Relaxed structures: F-43m CdTe(110) on Pnma Ca3SiO(001)

2 cells of CdTe(110) on 1 of Ca3SiO(001), with [001] along [100]; the film is strained by +1.6% and +1.6% in the plane and −1.3% along its normal. The learned potential PET-MAD placed the film on the substrate, for up to three pairs of terminations. DFT then relaxed up to 6 Å on each side of the interface, with the rest of the substrate held and the rest of the film rigid, and the same atoms of each slab alone.

The interface (42 Ca, 20 Cd, 14 O, 14 Si and 20 Te atoms), relaxed in r2SCAN+rVV10:
110
Lattice="6.6321 0 0 0 9.3745 0 0 0 57.6" pbc="T T F"
Ca 5.509 0.002 6.734
Ca 5.507 4.69 6.732
Ca 3.151 7.032 7.78
O 3.513 4.712 7.923
O 3.512 9.352 7.925
Ca 3.257 2.344 7.972
Si 6.549 2.344 8.116
Si 6.537 7.031 8.174
Ca 1.56 4.731 9.446
Ca 1.562 9.33 9.448
Ca 4.836 4.816 9.788
Ca 4.836 9.242 9.788
Ca 0.013 2.344 11.131
O 6.618 0.011 11.31
Si 3.271 2.345 11.284
O 6.618 4.675 11.311
Si 3.259 7.034 11.293
Ca 0.081 7.031 11.441
Ca 4.93 0.155 12.894
Ca 4.93 4.532 12.894
Ca 1.614 0.155 12.982
Ca 1.614 4.532 12.982
Ca 3.313 7.031 14.383
O 3.316 0 14.601
Si 6.616 2.344 14.598
O 3.316 4.687 14.601
Si 0.016 7.031 14.604
Ca 3.319 2.344 14.819
Ca 5.019 4.842 16.22
Ca 5.019 9.219 16.22
Ca 1.702 4.842 16.308
Ca 1.702 9.219 16.308
Ca 0.003 2.344 17.709
O 0 0 17.927
Si 3.3 2.344 17.93
O 0 4.687 17.927
Si 3.333 7.031 17.924
Ca 6.629 7.031 18.145
Ca 4.93 0.155 19.546
Ca 4.93 4.532 19.546
Ca 1.614 0.155 19.634
Ca 1.614 4.532 19.634
Ca 3.313 7.031 21.035
O 3.316 0 21.253
Si 6.616 2.344 21.25
O 3.316 4.687 21.253
Si 0.016 7.031 21.256
Ca 3.319 2.344 21.471
Ca 5.019 4.842 22.872
Ca 5.019 9.219 22.872
Ca 1.702 4.842 22.96
Ca 1.702 9.219 22.96
Ca 0.001 2.344 24.405
Si 3.278 2.344 24.571
O 6.599 4.7 24.591
Si 3.323 7.03 24.555
O 6.599 9.362 24.591
Ca 0.005 7.031 24.713
Ca 4.776 0.062 26.091
Ca 4.778 4.623 26.092
Ca 1.504 0.086 26.395
Ca 1.506 4.602 26.393
O 3.239 0.008 27.82
O 3.24 4.677 27.82
Ca 3.428 7.03 27.794
Si 0.008 2.347 27.888
Ca 3.464 2.342 27.885
Si 0.045 7.034 27.878
Cd 5.799 4.715 29.114
Cd 5.8 9.355 29.112
Ca 2.192 4.689 29.908
Ca 2.192 9.361 29.908
Te 3.943 7.024 30.818
Te 3.925 2.337 30.867
Te 0.192 4.686 32.392
Te 0.192 9.361 32.391
Cd 1.764 2.335 32.723
Cd 1.792 7.023 32.706
Te 3.631 2.337 34.863
Cd 5.253 4.681 34.864
Te 3.631 7.024 34.863
Cd 5.253 9.368 34.864
Cd 1.937 2.337 37.141
Te 0.315 4.681 37.14
Cd 1.937 7.024 37.141
Te 0.315 9.368 37.14
Te 3.631 2.337 39.416
Cd 5.253 4.681 39.418
Te 3.631 7.024 39.416
Cd 5.253 9.368 39.418
Cd 1.937 2.337 41.694
Te 0.315 4.681 41.693
Cd 1.937 7.024 41.694
Te 0.315 9.368 41.693
Te 3.631 2.337 43.97
Cd 5.253 4.681 43.971
Te 3.631 7.024 43.97
Cd 5.253 9.368 43.971
Cd 1.937 2.337 46.248
Te 0.315 4.681 46.246
Cd 1.937 7.024 46.248
Te 0.315 9.368 46.246
Te 3.675 2.351 48.489
Te 3.675 7.038 48.489
Cd 5.301 0.008 48.595
Cd 5.301 4.696 48.595
Cd 1.464 2.355 50.18
Cd 1.464 7.042 50.18
Te 0.176 0.01 50.964
Te 0.176 4.697 50.964

The strained slab of F-43m CdTe(110) alone (20 Cd and 20 Te atoms), relaxed in r2SCAN+rVV10:
40
Lattice="6.6321 0 0 0 9.3745 0 0 0 34.56" pbc="T T F"
Te 3.405 2.34 6.872
Te 3.405 7.027 6.872
Cd 4.7 4.684 7.649
Cd 4.7 9.372 7.649
Cd 1.903 2.335 9.241
Cd 1.903 7.022 9.241
Te 0.275 4.678 9.349
Te 0.274 9.365 9.348
Te 3.548 2.324 11.587
Cd 5.17 4.668 11.588
Te 3.548 7.011 11.587
Cd 5.17 9.355 11.588
Cd 1.853 2.324 13.865
Te 0.232 4.668 13.864
Cd 1.853 7.011 13.865
Te 0.232 9.355 13.864
Te 3.548 2.324 16.141
Cd 5.17 4.668 16.142
Te 3.548 7.011 16.141
Cd 5.17 9.355 16.142
Cd 1.853 2.324 18.419
Te 0.232 4.668 18.417
Cd 1.853 7.011 18.419
Te 0.232 9.355 18.417
Te 3.548 2.324 20.694
Cd 5.17 4.668 20.695
Te 3.548 7.011 20.694
Cd 5.17 9.355 20.695
Cd 1.853 2.324 22.972
Te 0.232 4.668 22.971
Cd 1.853 7.011 22.972
Te 0.232 9.355 22.971
Te 3.592 2.337 25.213
Te 3.592 7.025 25.213
Cd 5.218 4.682 25.319
Cd 5.218 9.37 25.319
Cd 1.38 2.341 26.904
Cd 1.38 7.029 26.904
Te 0.093 4.684 27.689
Te 0.093 9.371 27.689

The interface (42 Ca, 20 Cd, 14 O, 14 Si and 20 Te atoms), relaxed in r2SCAN+rVV10:
110
Lattice="6.6321 0 0 0 9.3745 0 0 0 57.6" pbc="T T F"
Ca 1.152 0.004 6.57
Ca 1.152 4.689 6.569
Ca 3.467 7.03 7.639
Ca 3.38 2.344 7.819
O 3.128 4.707 7.765
O 3.129 9.352 7.766
Si 0.096 2.345 7.94
Si 0.126 7.03 8.005
Ca 5.114 4.732 9.225
Ca 5.112 9.329 9.226
Ca 1.83 4.803 9.656
Ca 1.83 9.254 9.657
Ca 6.631 2.343 10.956
O 0.003 0.012 11.129
Si 3.334 2.347 11.11
O 0.004 4.675 11.129
Si 3.387 7.031 11.113
Ca 6.562 7.031 11.26
Ca 4.93 0.155 12.715
Ca 4.93 4.532 12.715
Ca 1.614 0.155 12.803
Ca 1.614 4.532 12.803
Ca 3.313 7.031 14.204
O 3.316 0 14.422
Si 6.616 2.344 14.419
O 3.316 4.687 14.422
Si 0.016 7.031 14.425
Ca 3.319 2.344 14.639
Ca 5.019 4.842 16.041
Ca 5.019 9.219 16.041
Ca 1.702 4.842 16.128
Ca 1.702 9.219 16.128
Ca 0.003 2.344 17.53
O 0 0 17.748
O 0 4.687 17.748
Si 3.333 7.031 17.745
Si 3.3 2.344 17.751
Ca 6.629 7.031 17.965
Ca 4.93 0.155 19.367
Ca 4.93 4.532 19.367
Ca 1.614 0.155 19.454
Ca 1.614 4.532 19.454
Ca 3.313 7.031 20.856
O 3.316 0 21.074
Si 6.616 2.344 21.071
O 3.316 4.687 21.074
Si 0.016 7.031 21.076
Ca 3.319 2.344 21.291
Ca 5.019 4.842 22.693
Ca 5.019 9.219 22.693
Ca 1.702 4.842 22.78
Ca 1.702 9.219 22.78
Ca 0.062 2.344 24.182
Si 3.232 2.347 24.364
O 6.626 4.687 24.389
Si 3.304 7.032 24.379
O 6.625 9.373 24.389
Ca 0.003 7.03 24.557
Ca 4.774 0.148 25.862
Ca 4.779 4.549 25.869
Ca 1.479 0.097 26.279
Ca 1.481 4.593 26.279
O 3.38 0.016 27.536
O 3.379 4.683 27.541
Ca 3.159 7.037 27.594
Si 6.4 7.012 27.593
Si 6.351 2.332 27.652
Ca 3.102 2.348 27.97
Ca 5.118 4.735 29.129
Ca 5.124 9.3 29.119
Cd 0.844 6.939 30.013
Cd 0.647 2.258 30.135
Te 2.379 4.528 30.688
Te 2.382 9.3 30.679
Te 5.739 2.152 32.64
Te 5.798 6.843 32.561
Cd 4.144 4.518 32.878
Cd 4.136 9.149 32.871
Cd 0.721 2.145 35.021
Te 2.343 4.489 35.02
Cd 0.721 6.833 35.021
Te 2.343 9.176 35.02
Te 5.659 2.145 37.297
Cd 4.037 4.489 37.298
Te 5.659 6.833 37.297
Cd 4.037 9.176 37.298
Cd 0.721 2.145 39.575
Te 2.343 4.489 39.573
Cd 0.721 6.833 39.575
Te 2.343 9.176 39.573
Te 5.659 2.145 41.85
Cd 4.037 4.489 41.851
Te 5.659 6.833 41.85
Cd 4.037 9.176 41.851
Cd 0.721 2.145 44.128
Te 2.343 4.489 44.127
Cd 0.721 6.833 44.128
Te 2.343 9.176 44.127
Te 5.659 2.145 46.403
Cd 4.037 4.489 46.405
Te 5.659 6.833 46.403
Cd 4.037 9.176 46.405
Te 2.299 4.503 48.646
Te 2.299 9.19 48.646
Cd 0.673 2.16 48.752
Cd 0.673 6.847 48.752
Cd 4.511 4.506 50.337
Cd 4.511 9.194 50.337
Te 5.798 2.162 51.121
Te 5.798 6.849 51.121

The interface (42 Ca, 20 Cd, 14 O, 14 Si and 20 Te atoms), relaxed in r2SCAN+rVV10:
110
Lattice="6.6321 0 0 0 9.3745 0 0 0 57.6" pbc="T T F"
Ca 5.651 0.018 6.576
Ca 1.009 4.676 6.589
Ca 3.315 7.035 7.654
O 3.633 9.357 7.745
Ca 3.313 2.338 7.811
O 3.01 4.701 7.754
Si 0.01 2.345 7.975
Si 0.014 7.04 8.015
Ca 5.03 4.746 9.272
Ca 1.641 9.314 9.326
Ca 4.912 9.264 9.616
Ca 1.762 4.786 9.657
Ca 0.006 2.345 10.982
Si 3.304 2.343 11.122
Si 3.326 7.037 11.127
O 0.01 0.011 11.161
O 6.614 4.675 11.157
Ca 0.006 7.029 11.295
Ca 4.93 0.155 12.739
Ca 4.93 4.532 12.739
Ca 1.614 0.155 12.827
Ca 1.614 4.532 12.827
Ca 3.313 7.031 14.229
O 3.316 0 14.446
Si 6.616 2.344 14.443
O 3.316 4.687 14.446
Si 0.016 7.031 14.449
Ca 3.319 2.344 14.664
Ca 5.019 4.842 16.065
Ca 5.019 9.219 16.065
Ca 1.702 4.842 16.153
Ca 1.702 9.219 16.153
Ca 0.003 2.344 17.555
O 0 0 17.772
Si 3.3 2.344 17.775
O 0 4.687 17.772
Si 3.333 7.031 17.769
Ca 6.629 7.031 17.99
Ca 4.93 0.155 19.391
Ca 4.93 4.532 19.391
Ca 1.614 0.155 19.479
Ca 1.614 4.532 19.479
Ca 3.313 7.031 20.881
O 3.316 0 21.098
Si 6.616 2.344 21.095
O 3.316 4.687 21.098
Si 0.016 7.031 21.101
Ca 3.319 2.344 21.316
Ca 5.019 4.842 22.717
Ca 5.019 9.219 22.717
Ca 1.702 4.842 22.805
Ca 1.702 9.219 22.805
Ca 0.057 2.343 24.22
Si 3.233 2.349 24.395
O 6.624 4.687 24.413
Si 3.301 7.033 24.401
O 6.625 9.366 24.413
Ca 0.009 7.027 24.574
Ca 4.77 0.13 25.878
Ca 4.775 4.576 25.892
Ca 1.472 0.087 26.302
Ca 1.472 4.603 26.309
O 3.377 0.022 27.555
O 3.374 4.692 27.567
Ca 3.149 7.045 27.646
Si 6.393 6.978 27.619
Si 6.35 2.307 27.662
Ca 3.115 2.349 27.936
Ca 5.123 9.285 29.139
Ca 5.102 4.698 29.158
Cd 0.832 6.777 30.036
Cd 0.684 2.108 30.123
Te 2.389 4.338 30.712
Te 2.396 9.082 30.686
Te 5.766 1.834 32.627
Te 5.807 6.53 32.571
Cd 4.17 4.182 32.884
Cd 4.148 8.829 32.866
Cd 0.739 1.818 35.021
Te 2.36 4.162 35.02
Cd 0.739 6.506 35.021
Te 2.36 8.849 35.02
Te 5.676 1.819 37.297
Cd 4.055 4.162 37.298
Te 5.676 6.506 37.297
Cd 4.055 8.849 37.298
Cd 0.739 1.818 39.575
Te 2.36 4.162 39.573
Cd 0.739 6.506 39.575
Te 2.36 8.849 39.573
Te 5.676 1.819 41.85
Cd 4.055 4.162 41.851
Te 5.676 6.506 41.85
Cd 4.055 8.849 41.851
Cd 0.739 1.818 44.128
Te 2.36 4.162 44.127
Cd 0.739 6.506 44.128
Te 2.36 8.849 44.127
Te 5.676 1.819 46.403
Cd 4.055 4.162 46.405
Te 5.676 6.506 46.403
Cd 4.055 8.849 46.405
Te 2.317 4.176 48.646
Te 2.317 8.863 48.646
Cd 0.691 1.833 48.752
Cd 0.691 6.521 48.752
Cd 4.528 4.18 50.337
Cd 4.528 8.867 50.337
Te 5.816 1.835 51.121
Te 5.816 6.522 51.121
